Relaxed surfaces of CoRuVSi (P4/nmm)

Miller indices refer to the conventional cell with roughly a = 4.1 Å, c = 5.8 Å. A slab's termination, or an adsorbate's site, needn't be the most stable one. Unless it was free, the lattice is the bulk crystal's, which may come from another functional.

A (100) slab (6 Co, 6 Ru, 6 Si and 6 V atoms, net moment 10.2 μB), relaxed in r2SCAN:
24
Lattice="4.0727 0 0 0 5.8221 0 0 0 24.7416" pbc="T T F"
V 3.054 1.442 7.224
Si 3.054 4.484 7.277
Ru 1.018 2.904 7.371
Co 1.018 5.75 7.422
Si 1.018 1.35 9.279
Ru 3.054 2.888 9.349
V 1.018 4.408 9.277
Co 3.054 5.817 9.346
V 3.054 1.407 11.343
Ru 1.018 2.895 11.36
Si 3.054 4.468 11.36
Co 1.018 5.812 11.355
Co 3.054 0.01 13.387
Si 1.018 1.354 13.382
Ru 3.054 2.927 13.382
V 1.018 4.415 13.399
Co 1.018 0.006 15.396
Ru 1.018 2.934 15.393
V 3.054 1.414 15.465
Si 3.054 4.472 15.462
Co 3.054 0.072 17.319
Ru 3.054 2.918 17.371
Si 1.018 1.339 17.464
V 1.018 4.38 17.518

A (112) slab (12 Co, 12 Ru, 12 Si and 12 V atoms, net moment 16.3 μB), relaxed in r2SCAN:
48
Lattice="5.7596 0 0 0 8.1896 0 0 0 24.9403" pbc="T T F"
V 2.88 2.182 7.286
Si 0 6.215 7.32
V 2.88 6.158 7.298
Si 0 2.179 7.357
Ru 1.429 0.107 7.487
Ru 4.33 0.107 7.487
Co 1.371 4.198 7.49
Co 4.389 4.198 7.49
V 0 4.142 9.33
Si 2.88 4.098 9.297
V 0 0.123 9.38
Si 2.88 0.169 9.442
Co 1.432 2.156 9.41
Co 4.328 2.156 9.41
Ru 1.45 6.214 9.452
Ru 4.31 6.214 9.452
Co 1.444 0.1 11.442
Co 4.316 0.1 11.442
Si 0 2.075 11.364
V 2.88 2.113 11.384
Ru 1.44 4.191 11.468
Ru 4.32 4.191 11.468
Si 0 6.311 11.532
V 2.88 6.276 11.495
Si 2.88 0.03 13.409
V 0 0.065 13.446
Ru 1.44 2.15 13.472
Ru 4.32 2.15 13.472
Co 1.436 6.241 13.499
Co 4.324 6.241 13.499
V 0 4.228 13.556
Si 2.88 4.266 13.576
Ru 1.43 0.127 15.488
Ru 4.33 0.127 15.488
Co 1.448 4.185 15.531
Co 4.312 4.185 15.531
Si 0 6.172 15.498
Si 0 2.244 15.643
V 2.88 2.199 15.61
V 2.88 6.219 15.56
Co 1.509 2.143 17.45
Co 4.251 2.143 17.45
Ru 1.45 6.234 17.454
Ru 4.309 6.234 17.454
Si 2.88 0.127 17.62
V 0 0.183 17.643
Si 2.88 4.163 17.584
V 0 4.16 17.655

A (102) slab (10 Co, 10 Ru, 10 Si and 10 V atoms, net moment 12.4 μB), relaxed in r2SCAN with the first 16 atoms held:
40
Lattice="4.0727 0 0 0 10.0122 0 0 0 25.3015" pbc="T T F"
Si 3.054 5.001 10.791
V 3.054 0.084 10.917
Co 3.054 2.557 10.875
Ru 3.054 7.563 10.875
V 1.018 3.374 12.017
Co 1.018 0.901 12.059
Ru 1.018 5.907 12.059
Si 1.018 8.469 12.142
Si 3.054 1.688 13.16
Ru 3.054 4.25 13.243
Co 3.054 9.256 13.243
V 3.054 6.783 13.285
V 1.018 0.06 14.385
Ru 1.018 2.593 14.427
Co 1.018 7.6 14.427
Si 1.018 5.156 14.51
V 1.018 9.889 7.379
Ru 1.018 2.562 7.514
Si 1.018 4.987 7.511
Co 1.018 7.34 7.631
Si 3.054 8.247 8.334
V 3.054 3.412 8.403
Ru 3.054 0.732 8.473
Co 3.054 5.778 8.575
V 1.018 6.676 9.605
Ru 1.018 9.207 9.738
Si 1.018 1.763 9.756
Co 1.018 4.212 9.781
Co 3.054 5.945 15.521
Si 3.054 8.393 15.545
Ru 3.054 0.95 15.564
V 3.054 3.481 15.697
Co 1.018 4.379 16.727
Ru 1.018 9.425 16.828
V 1.018 6.745 16.899
Si 1.018 1.909 16.968
Co 3.054 2.817 17.671
Si 3.054 5.17 17.791
Ru 3.054 7.594 17.788
V 3.054 0.267 17.923

A (101) slab (8 Co, 8 Ru, 8 Si and 8 V atoms, net moment 9.7 μB), relaxed in r2SCAN:
32
Lattice="4.0727 0 0 0 7.1052 0 0 0 27.7916" pbc="T T F"
Si 1.018 3.176 7.531
Ru 1.018 0.818 8.2
Co 3.054 4.142 8.314
V 3.054 1.922 8.779
V 1.018 5.386 8.827
Ru 3.054 6.559 9.702
Co 1.018 3.065 9.881
Si 3.054 4.161 10.549
Si 1.018 0.741 10.585
Co 3.054 1.866 11.379
Ru 1.018 5.41 11.414
V 1.018 2.983 12.224
V 3.054 6.66 12.196
Co 1.018 0.686 13.065
Ru 3.054 4.228 13.057
Si 3.054 1.782 13.833
Si 1.018 5.527 13.959
Ru 1.018 3.081 14.735
Co 3.054 6.623 14.727
V 1.018 0.649 15.595
V 3.054 4.326 15.568
Ru 3.054 1.899 16.378
Co 1.018 5.443 16.413
Si 1.018 3.148 17.243
Si 3.054 6.568 17.207
Co 3.054 4.244 17.91
Ru 1.018 0.75 18.09
V 3.054 1.923 18.965
V 1.018 5.387 19.013
Co 1.018 3.167 19.478
Ru 3.054 6.491 19.592
Si 3.054 4.133 20.26

A (113) slab (14 Co, 14 Ru, 14 Si and 14 V atoms, net moment 22.9 μB), relaxed in r2SCAN:
56
Lattice="5.7596 0 0 2.8798 10.4181 0 0 0 25.8256" pbc="T T F"
Co 4.448 8.051 7.556
V 2.903 9.913 7.719
Si 5.7 10.044 7.691
Ru 1.393 1.642 8.246
Ru 4.265 1.616 8.223
V 5.746 3.686 8.433
Si 2.866 3.679 8.544
Co 4.263 5.661 8.931
Co 7.223 5.635 9.036
V 5.824 7.608 9.128
Si 2.858 7.576 9.191
Ru 7.184 9.62 9.755
Ru 4.309 9.661 9.805
V 2.883 1.284 10.092
Si 5.736 1.326 10.171
Co 1.428 3.277 10.526
Co 4.313 3.291 10.524
Si 5.741 5.222 10.773
V 2.871 5.252 10.816
Ru 4.347 7.264 11.295
Ru 7.214 7.272 11.367
V 2.882 9.302 11.754
Si 5.764 9.334 11.826
Co 1.43 0.888 12.123
Co 4.325 0.872 12.106
Si 2.87 2.829 12.42
V 5.756 2.856 12.456
Ru 1.433 4.874 12.914
Ru 4.326 4.887 12.912
Si 2.889 6.932 13.406
V 5.763 6.905 13.37
Co 4.33 8.873 13.703
Co 7.194 8.889 13.72
Si 5.755 0.427 13.999
V 2.877 0.459 14.072
Ru 1.413 2.497 14.531
Ru 4.306 2.489 14.458
V 2.888 4.509 15.01
Si 5.778 4.539 15.052
Co 4.331 6.484 15.3
Co 7.206 6.47 15.302
Si 5.784 8.435 15.655
V 2.877 8.477 15.734
Ru 1.451 0.1 16.021
Ru 4.336 0.141 16.07
Si 2.901 2.185 16.634
V 5.695 2.153 16.698
Co 4.296 4.126 16.79
Co 1.496 4.1 16.894
Si 2.893 6.082 17.282
V 5.774 6.075 17.392
Ru 4.367 8.119 17.579
Ru 7.254 8.145 17.602
Si 2.939 10.136 18.135
V 5.736 10.267 18.107
Co 1.312 1.71 18.269

A (201) slab (12 Co, 12 Ru, 12 Si and 12 V atoms, net moment 14.1 μB), relaxed in r2SCAN:
48
Lattice="4.0727 0 0 0 12.3359 0 0 0 26.9865" pbc="T T F"
Si 1.018 4.126 7.511
Co 3.054 5.269 8.004
V 1.018 6.633 8.23
Ru 1.018 1.982 8.751
Ru 3.054 8.001 8.827
V 3.054 3.199 9.022
Si 1.018 9.427 9.216
Co 1.018 4.627 9.779
Co 3.054 10.601 9.789
V 1.018 11.971 10.048
Si 3.054 5.868 10.153
Ru 3.054 0.973 10.53
Ru 1.018 7.284 10.687
Si 1.018 2.519 11.052
V 3.054 8.711 11.125
Co 3.054 3.818 11.517
Co 1.018 9.993 11.663
Si 3.054 11.272 12.029
V 1.018 5.131 12.056
Ru 1.018 0.369 12.506
Ru 3.054 6.553 12.548
V 3.054 1.786 12.914
Si 1.018 8.066 13.096
Co 1.018 3.123 13.431
Co 3.054 9.33 13.556
Si 3.054 4.387 13.89
V 1.018 10.667 14.073
Ru 1.018 5.9 14.438
Ru 3.054 12.084 14.481
V 3.054 7.322 14.931
Si 1.018 1.181 14.957
Co 3.054 2.46 15.323
Co 1.018 8.635 15.469
V 1.018 3.742 15.862
Si 3.054 9.935 15.934
Ru 3.054 5.17 16.3
Ru 1.018 11.481 16.457
Si 1.018 6.585 16.833
V 3.054 0.483 16.939
Co 1.018 1.853 17.197
Co 3.054 7.826 17.208
Si 3.054 3.026 17.77
V 1.018 9.254 17.965
Ru 1.018 4.452 18.159
Ru 3.054 10.471 18.235
V 3.054 5.82 18.757
Co 1.018 7.184 18.983
Si 3.054 8.327 19.475

A (312) slab (18 Co, 18 Ru, 18 Si and 18 V atoms, net moment 20.5 μB), relaxed in r2SCAN:
72
Lattice="8.1896 0 0 0.0884 10.0118 0 0 0 24.0649" pbc="T T F"
V 7.148 6.473 7.344
V 3.066 6.524 7.382
Si 3.01 1.5 7.469
Si 7.136 1.554 7.45
Ru 2.989 3.968 7.549
Ru 7.169 9.119 7.471
Co 3.096 9.153 7.532
Co 7.154 3.938 7.611
V 5.131 9.925 8.316
V 1.086 9.995 8.316
Si 0.939 4.888 8.424
Si 5.149 4.947 8.378
Ru 1.037 7.376 8.46
Co 5.12 7.361 8.535
Co 0.962 2.322 8.568
Ru 5.072 2.323 8.59
V 7.192 3.328 9.62
Si 3.179 8.351 9.647
V 2.98 3.274 9.653
Ru 3.072 5.801 9.714
Co 7.164 5.783 9.73
Si 7.112 8.233 9.68
Co 3.007 0.779 9.759
Ru 7.134 0.773 9.781
Si 1.044 1.684 10.825
Co 0.998 4.131 10.85
V 1.002 6.619 10.818
V 5.168 6.67 10.788
Ru 1.061 9.13 10.847
Co 5.162 9.149 10.828
Si 5.007 1.581 10.896
Ru 5.099 4.141 10.855
Si 7.223 5.028 11.976
Ru 3.098 7.462 11.997
Co 7.173 7.471 11.998
V 3.144 9.992 12.006
Co 3.042 2.451 12.066
Ru 7.117 2.46 12.068
Si 2.992 4.894 12.089
V 7.159 9.942 12.059
Ru 0.964 0.792 13.218
Co 5.053 0.773 13.237
V 1.023 3.304 13.247
Co 1.028 5.792 13.215
Ru 5.116 5.781 13.21
Si 0.982 8.238 13.239
Si 5.208 8.341 13.169
V 5.047 3.252 13.277
Co 3.051 4.139 14.335
Ru 3.081 9.149 14.284
Co 7.208 9.143 14.305
Si 7.036 1.571 14.418
Si 3.103 1.689 14.385
Ru 7.143 4.121 14.351
V 3.023 6.595 14.445
V 7.235 6.649 14.412
Co 5.095 2.561 15.529
Co 1.063 7.6 15.496
Ru 5.143 7.599 15.475
Ru 0.989 2.546 15.604
Si 1.086 5.034 15.64
Si 5.066 4.975 15.687
V 1.028 9.94 15.749
V 5.172 10.009 15.749
Co 7.119 0.769 16.533
Co 3.061 5.985 16.453
Ru 7.226 5.954 16.516
Ru 3.046 0.803 16.594
Si 3.079 8.369 16.615
Si 7.204 8.422 16.596
V 3.067 3.449 16.721
V 7.149 3.398 16.683
